Relaxed surfaces of SiCdIn2N4 (Pmn21)

Miller indices refer to the conventional cell with roughly a = 6.9 Å, b = 5.8 Å, c = 5.5 Å. A slab's termination, or an adsorbate's site, needn't be the most stable one. Unless it was free, the lattice is the bulk crystal's, which may come from another functional.

A (110) slab with O added as an adsorbate (4 Cd, 8 In, 16 N, 1 O and 4 Si atoms), relaxed in r2SCAN with the first 17 atoms held:
33
Lattice="5.5022 0 0 0 8.9807 0 0 0 22.4085" pbc="T T F"
Cd 5.401 8.222 6.099
N 3.291 8.585 6.105
N 0.64 6.214 6.48
In 2.645 6.656 6.503
N 3.396 2.257 7.178
In 5.444 2.458 7.167
Si 2.8 0.645 7.393
N 1.027 0.695 7.467
N 3.781 5.596 7.939
Si 0.03 5.67 7.998
N 0.644 4.05 8.347
In 2.779 3.806 8.48
N 3.356 0.038 8.999
In 0.022 8.803 9.211
N 0.512 6.709 9.359
Cd 2.791 6.883 9.558
Cd 0.04 3.144 10.351
N 3.262 3.308 10.547
In 2.779 1.203 10.71
N 0.624 0.944 10.949
In 0.045 6.217 11.401
N 3.382 6.002 11.523
N 1.027 4.436 11.946
Si 2.783 4.383 11.888
N 3.752 0.398 12.452
Si 0.001 0.505 12.552
N 0.542 7.766 12.864
In 3.004 7.469 13.037
N 3.363 3.863 13.425
In 5.381 3.489 13.453
N 0.514 1.538 13.812
Cd 2.635 1.844 13.807
O 5.126 7.176 13.845

A (110) slab with O added as an adsorbate (4 Cd, 8 In, 16 N, 1 O and 4 Si atoms), relaxed in r2SCAN with the first 17 atoms held:
33
Lattice="5.5022 0 0 0 8.9807 0 0 0 22.4085" pbc="T T F"
Cd 5.401 8.222 6.099
N 3.291 8.585 6.105
N 0.64 6.214 6.48
In 2.645 6.656 6.503
N 3.396 2.257 7.178
In 5.444 2.458 7.167
Si 2.8 0.645 7.393
N 1.027 0.695 7.467
N 3.781 5.596 7.939
Si 0.03 5.67 7.998
N 0.644 4.05 8.347
In 2.779 3.806 8.48
N 3.356 0.038 8.999
In 0.022 8.803 9.211
N 0.512 6.709 9.359
Cd 2.791 6.883 9.558
Cd 0.04 3.144 10.351
N 3.259 3.318 10.54
In 2.79 1.232 10.717
N 0.627 0.998 10.91
In 0.016 6.201 11.407
N 3.384 5.975 11.546
Si 2.775 4.35 11.908
N 1.022 4.422 11.97
N 3.794 0.329 12.438
Si 0.043 0.345 12.452
In 2.692 7.554 12.743
N 0.642 7.736 12.719
N 3.371 3.817 13.41
In 5.408 3.528 13.517
N 0.643 1.485 13.658
Cd 2.881 1.764 14.018
O 5.217 1.8 14.836

A (110) slab with O added as an adsorbate (4 Cd, 8 In, 16 N, 1 O and 4 Si atoms), relaxed in r2SCAN with the first 17 atoms held:
33
Lattice="5.5022 0 0 0 8.9807 0 0 0 22.4085" pbc="T T F"
Cd 5.401 8.222 6.099
N 3.291 8.585 6.105
N 0.64 6.214 6.48
In 2.645 6.656 6.503
N 3.396 2.257 7.178
In 5.444 2.458 7.167
Si 2.8 0.645 7.393
N 1.027 0.695 7.467
N 3.781 5.596 7.939
Si 0.03 5.67 7.998
N 0.644 4.05 8.347
In 2.779 3.806 8.48
N 3.356 0.038 8.999
In 0.022 8.803 9.211
N 0.512 6.709 9.359
Cd 2.791 6.883 9.558
Cd 0.04 3.144 10.351
N 3.266 3.303 10.53
In 2.784 1.222 10.718
N 0.621 1.011 10.941
In 0.018 6.201 11.414
N 3.394 5.937 11.572
Si 2.786 4.308 11.912
N 1.036 4.418 11.954
N 3.773 0.278 12.372
Si 0.013 0.324 12.46
N 0.643 7.732 12.728
In 2.689 7.524 12.757
In 5.398 3.414 13.397
N 3.364 3.688 13.401
N 0.457 1.417 13.82
Cd 2.866 1.621 14.119
O 4.999 1.182 14.901

A (110) slab with O added as an adsorbate (4 Cd, 8 In, 16 N, 1 O and 4 Si atoms), relaxed in r2SCAN with the first 17 atoms held:
33
Lattice="5.5022 0 0 0 8.9807 0 0 0 22.4085" pbc="T T F"
Cd 5.401 8.222 6.099
N 3.291 8.585 6.105
N 0.64 6.214 6.48
In 2.645 6.656 6.503
N 3.396 2.257 7.178
In 5.444 2.458 7.167
Si 2.8 0.645 7.393
N 1.027 0.695 7.467
N 3.781 5.596 7.939
Si 0.03 5.67 7.998
N 0.644 4.05 8.347
In 2.779 3.806 8.48
N 3.356 0.038 8.999
In 0.022 8.803 9.211
N 0.512 6.709 9.359
Cd 2.791 6.883 9.558
Cd 0.04 3.144 10.351
N 3.263 3.298 10.555
In 2.767 1.206 10.731
N 0.618 1.012 10.888
In 0.023 6.234 11.411
N 3.402 5.944 11.554
Si 2.765 4.335 11.899
N 1.019 4.435 11.961
N 3.902 0.267 12.347
Si 0.154 0.388 12.489
N 0.696 7.754 12.693
In 2.681 7.344 12.921
In 5.353 3.354 13.352
N 3.364 3.845 13.449
O 3.532 0.012 13.82
N 0.537 1.46 13.768
Cd 2.566 1.962 14.083

A (110) slab with O added as an adsorbate (4 Cd, 8 In, 16 N, 1 O and 4 Si atoms, net moment 2 μB), relaxed in r2SCAN with the first 17 atoms held:
33
Lattice="5.5022 0 0 0 8.9807 0 0 0 22.4085" pbc="T T F"
Cd 5.401 8.222 6.099
N 3.291 8.585 6.105
N 0.64 6.214 6.48
In 2.645 6.656 6.503
N 3.396 2.257 7.178
In 5.444 2.458 7.167
Si 2.8 0.645 7.393
N 1.027 0.695 7.467
N 3.781 5.596 7.939
Si 0.03 5.67 7.998
N 0.644 4.05 8.347
In 2.779 3.806 8.48
N 3.356 0.038 8.999
In 0.022 8.803 9.211
N 0.512 6.709 9.359
Cd 2.791 6.883 9.558
Cd 0.04 3.144 10.351
N 3.265 3.331 10.55
In 2.79 1.238 10.69
N 0.644 1.047 10.863
In 0.027 6.229 11.433
N 3.393 5.953 11.654
Si 2.776 4.327 11.939
N 1.022 4.416 11.978
N 3.853 0.284 12.258
Si 0.081 0.332 12.374
N 0.747 7.779 12.627
In 2.792 7.51 13.011
In 5.361 3.424 13.39
N 3.326 3.649 13.446
N 0.651 1.487 13.581
Cd 2.842 1.583 14.024
O 3.361 8.589 14.692

A (110) slab with S added as an adsorbate (4 Cd, 8 In, 16 N, 1 S and 4 Si atoms), relaxed in r2SCAN with the first 17 atoms held:
33
Lattice="5.5022 0 0 0 8.9807 0 0 0 22.4085" pbc="T T F"
Cd 5.401 8.222 6.099
N 3.291 8.585 6.105
N 0.64 6.214 6.48
In 2.645 6.656 6.503
N 3.396 2.257 7.178
In 5.444 2.458 7.167
Si 2.8 0.645 7.393
N 1.027 0.695 7.467
N 3.781 5.596 7.939
Si 0.03 5.67 7.998
N 0.644 4.05 8.347
In 2.779 3.806 8.48
N 3.356 0.038 8.999
In 0.022 8.803 9.211
N 0.512 6.709 9.359
Cd 2.791 6.883 9.558
Cd 0.04 3.144 10.351
N 3.275 3.257 10.576
In 2.756 1.136 10.743
N 0.577 1.012 10.912
In 0.038 6.316 11.434
N 3.411 6 11.512
Si 2.764 4.41 11.764
N 1.028 4.472 11.844
N 3.764 0.264 12.513
Si 0.044 0.442 12.538
N 0.681 7.831 12.768
In 2.705 7.375 13.016
N 3.381 3.923 13.409
In 0.133 3.642 13.587
N 0.531 1.594 13.759
Cd 2.695 1.725 13.77
S 2.53 4.95 14.584

A (110) slab with S added as an adsorbate (4 Cd, 8 In, 16 N, 1 S and 4 Si atoms), relaxed in r2SCAN with the first 17 atoms held:
33
Lattice="5.5022 0 0 0 8.9807 0 0 0 22.4085" pbc="T T F"
Cd 5.401 8.222 6.099
N 3.291 8.585 6.105
N 0.64 6.214 6.48
In 2.645 6.656 6.503
N 3.396 2.257 7.178
In 5.444 2.458 7.167
Si 2.8 0.645 7.393
N 1.027 0.695 7.467
N 3.781 5.596 7.939
Si 0.03 5.67 7.998
N 0.644 4.05 8.347
In 2.779 3.806 8.48
N 3.356 0.038 8.999
In 0.022 8.803 9.211
N 0.512 6.709 9.359
Cd 2.791 6.883 9.558
Cd 0.04 3.144 10.351
N 3.263 3.301 10.54
In 2.787 1.194 10.717
N 0.63 0.93 10.952
In 0.033 6.224 11.395
N 3.375 6.007 11.523
N 1.026 4.444 11.926
Si 2.782 4.377 11.879
N 3.763 0.352 12.444
Si 0.008 0.505 12.556
N 0.632 7.779 12.906
In 2.939 7.449 13.061
N 3.357 3.839 13.407
In 5.39 3.537 13.472
N 0.513 1.564 13.795
Cd 2.645 1.826 13.795
S 5.21 7.06 14.3

A (110) slab with S added as an adsorbate (4 Cd, 8 In, 16 N, 1 S and 4 Si atoms), relaxed in r2SCAN with the first 17 atoms held:
33
Lattice="5.5022 0 0 0 8.9807 0 0 0 22.4085" pbc="T T F"
Cd 5.401 8.222 6.099
N 3.291 8.585 6.105
N 0.64 6.214 6.48
In 2.645 6.656 6.503
N 3.396 2.257 7.178
In 5.444 2.458 7.167
Si 2.8 0.645 7.393
N 1.027 0.695 7.467
N 3.781 5.596 7.939
Si 0.03 5.67 7.998
N 0.644 4.05 8.347
In 2.779 3.806 8.48
N 3.356 0.038 8.999
In 0.022 8.803 9.211
N 0.512 6.709 9.359
Cd 2.791 6.883 9.558
Cd 0.04 3.144 10.351
N 3.261 3.313 10.529
In 2.795 1.23 10.722
N 0.631 1.004 10.911
In 0.023 6.191 11.409
N 3.39 5.961 11.549
Si 2.783 4.333 11.902
N 1.028 4.407 11.979
Si 0.049 0.333 12.439
N 3.802 0.318 12.418
In 2.705 7.549 12.741
N 0.654 7.73 12.716
N 3.379 3.765 13.389
In 5.419 3.52 13.534
N 0.644 1.449 13.678
Cd 2.877 1.727 14.085
S 5.245 1.551 15.27

A (110) slab with S added as an adsorbate (4 Cd, 8 In, 16 N, 1 S and 4 Si atoms), relaxed in r2SCAN with the first 17 atoms held:
33
Lattice="5.5022 0 0 0 8.9807 0 0 0 22.4085" pbc="T T F"
Cd 5.401 8.222 6.099
N 3.291 8.585 6.105
N 0.64 6.214 6.48
In 2.645 6.656 6.503
N 3.396 2.257 7.178
In 5.444 2.458 7.167
Si 2.8 0.645 7.393
N 1.027 0.695 7.467
N 3.781 5.596 7.939
Si 0.03 5.67 7.998
N 0.644 4.05 8.347
In 2.779 3.806 8.48
N 3.356 0.038 8.999
In 0.022 8.803 9.211
N 0.512 6.709 9.359
Cd 2.791 6.883 9.558
Cd 0.04 3.144 10.351
N 3.285 3.309 10.522
In 2.768 1.227 10.709
N 0.611 1.027 10.933
In 0.014 6.175 11.402
N 3.395 5.96 11.606
Si 2.849 4.313 11.915
N 1.095 4.409 11.964
N 3.759 0.263 12.318
Si 5.486 0.288 12.419
N 0.624 7.715 12.668
In 2.663 7.547 12.837
In 0.05 3.4 13.42
N 3.497 3.67 13.375
N 0.265 1.313 13.872
Cd 3.281 1.631 14.186
S 1.291 0.684 15.161

A (110) slab (4 Cd, 8 In, 16 N and 4 Si atoms), relaxed in r2SCAN with the first 17 atoms held:
32
Lattice="5.5022 0 0 0 8.9807 0 0 0 22.4085" pbc="T T F"
Cd 5.401 8.222 6.099
N 3.291 8.585 6.105
N 0.64 6.214 6.48
In 2.645 6.656 6.503
N 3.396 2.257 7.178
In 5.444 2.458 7.167
Si 2.8 0.645 7.393
N 1.027 0.695 7.467
N 3.781 5.596 7.939
Si 0.03 5.67 7.998
N 0.644 4.05 8.347
In 2.779 3.806 8.48
N 3.356 0.038 8.999
In 0.022 8.803 9.211
N 0.512 6.709 9.359
Cd 2.791 6.883 9.558
Cd 0.04 3.144 10.351
N 3.263 3.317 10.55
In 2.773 1.224 10.698
N 0.604 1.008 10.91
In 0.028 6.221 11.429
N 3.395 5.976 11.562
Si 2.78 4.356 11.911
N 1.029 4.43 11.97
N 3.778 0.351 12.443
Si 0.048 0.401 12.516
In 2.693 7.568 12.742
N 0.645 7.769 12.731
In 5.395 3.371 13.406
N 3.39 3.813 13.429
N 0.539 1.442 13.803
Cd 2.648 1.805 13.81

A (110) slab (4 Cd, 8 In, 16 N and 4 Si atoms), relaxed in HSE06+D4 with the first 17 atoms held:
32
Lattice="5.5022 0 0 0 8.9807 0 0 0 22.4085" pbc="T T F"
Cd 5.401 8.222 6.099
N 3.291 8.585 6.105
N 0.64 6.214 6.48
In 2.645 6.656 6.503
N 3.396 2.257 7.178
In 5.444 2.458 7.167
Si 2.8 0.645 7.393
N 1.027 0.695 7.467
N 3.781 5.596 7.939
Si 0.03 5.67 7.998
N 0.644 4.05 8.347
In 2.779 3.806 8.48
N 3.356 0.038 8.999
In 0.022 8.803 9.211
N 0.512 6.709 9.359
Cd 2.791 6.883 9.558
Cd 0.04 3.144 10.351
N 3.269 3.316 10.525
In 2.773 1.236 10.661
N 0.615 1.024 10.867
In 0.027 6.216 11.404
N 3.403 5.977 11.54
N 1.033 4.438 11.943
Si 2.784 4.357 11.878
N 3.782 0.354 12.39
Si 0.054 0.409 12.46
In 2.693 7.585 12.667
N 0.659 7.781 12.661
In 5.398 3.369 13.354
N 3.404 3.798 13.382
N 0.552 1.455 13.735
Cd 2.652 1.804 13.74

A (110) slab with O added as an adsorbate (4 Cd, 8 In, 16 N, 1 O and 4 Si atoms), relaxed in HSE06+D4 with the first 17 atoms held:
33
Lattice="5.5022 0 0 0 8.9807 0 0 0 22.4085" pbc="T T F"
Cd 5.401 8.222 6.099
N 3.291 8.585 6.105
N 0.64 6.214 6.48
In 2.645 6.656 6.503
N 3.396 2.257 7.178
In 5.444 2.458 7.167
Si 2.8 0.645 7.393
N 1.027 0.695 7.467
N 3.781 5.596 7.939
Si 0.03 5.67 7.998
N 0.644 4.05 8.347
In 2.779 3.806 8.48
N 3.356 0.038 8.999
In 0.022 8.803 9.211
N 0.512 6.709 9.359
Cd 2.791 6.883 9.558
Cd 0.04 3.144 10.351
N 3.269 3.304 10.522
In 2.777 1.215 10.673
N 0.634 0.961 10.905
In 0.047 6.209 11.376
N 3.391 5.997 11.496
N 1.031 4.44 11.918
Si 2.786 4.379 11.856
N 3.757 0.404 12.397
Si 0.009 0.504 12.497
N 0.555 7.772 12.802
In 3.016 7.486 12.958
In 5.382 3.477 13.396
N 3.377 3.848 13.38
N 0.526 1.545 13.747
Cd 2.637 1.844 13.743
O 5.131 7.198 13.773

A (110) slab with O added as an adsorbate (4 Cd, 8 In, 16 N, 1 O and 4 Si atoms), relaxed in HSE06+D4 with the first 17 atoms held:
33
Lattice="5.5022 0 0 0 8.9807 0 0 0 22.4085" pbc="T T F"
Cd 5.401 8.222 6.099
N 3.291 8.585 6.105
N 0.64 6.214 6.48
In 2.645 6.656 6.503
N 3.396 2.257 7.178
In 5.444 2.458 7.167
Si 2.8 0.645 7.393
N 1.027 0.695 7.467
N 3.781 5.596 7.939
Si 0.03 5.67 7.998
N 0.644 4.05 8.347
In 2.779 3.806 8.48
N 3.356 0.038 8.999
In 0.022 8.803 9.211
N 0.512 6.709 9.359
Cd 2.791 6.883 9.558
Cd 0.04 3.144 10.351
N 3.266 3.315 10.516
In 2.789 1.243 10.678
N 0.636 1.014 10.869
In 0.015 6.197 11.382
N 3.391 5.976 11.524
N 1.025 4.43 11.942
Si 2.778 4.351 11.873
N 3.795 0.329 12.381
Si 0.045 0.353 12.399
In 2.689 7.57 12.67
N 0.653 7.746 12.652
N 3.383 3.808 13.364
In 5.404 3.513 13.455
N 0.638 1.487 13.606
Cd 2.872 1.768 13.932
O 5.234 1.789 14.767

A (110) slab with S added as an adsorbate (4 Cd, 8 In, 16 N, 1 S and 4 Si atoms), relaxed in HSE06+D4 with the first 17 atoms held:
33
Lattice="5.5022 0 0 0 8.9807 0 0 0 22.4085" pbc="T T F"
Cd 5.401 8.222 6.099
N 3.291 8.585 6.105
N 0.64 6.214 6.48
In 2.645 6.656 6.503
N 3.396 2.257 7.178
In 5.444 2.458 7.167
Si 2.8 0.645 7.393
N 1.027 0.695 7.467
N 3.781 5.596 7.939
Si 0.03 5.67 7.998
N 0.644 4.05 8.347
In 2.779 3.806 8.48
N 3.356 0.038 8.999
In 0.022 8.803 9.211
N 0.512 6.709 9.359
Cd 2.791 6.883 9.558
Cd 0.04 3.144 10.351
N 3.283 3.254 10.552
In 2.757 1.147 10.708
N 0.59 1.025 10.872
In 0.04 6.308 11.407
N 3.423 5.997 11.48
Si 2.772 4.411 11.732
N 1.036 4.477 11.81
N 3.769 0.271 12.466
Si 0.051 0.447 12.488
N 0.69 7.836 12.706
In 2.705 7.388 12.938
N 3.399 3.925 13.368
In 0.135 3.634 13.525
N 0.549 1.604 13.697
Cd 2.703 1.739 13.703
S 2.532 4.965 14.514
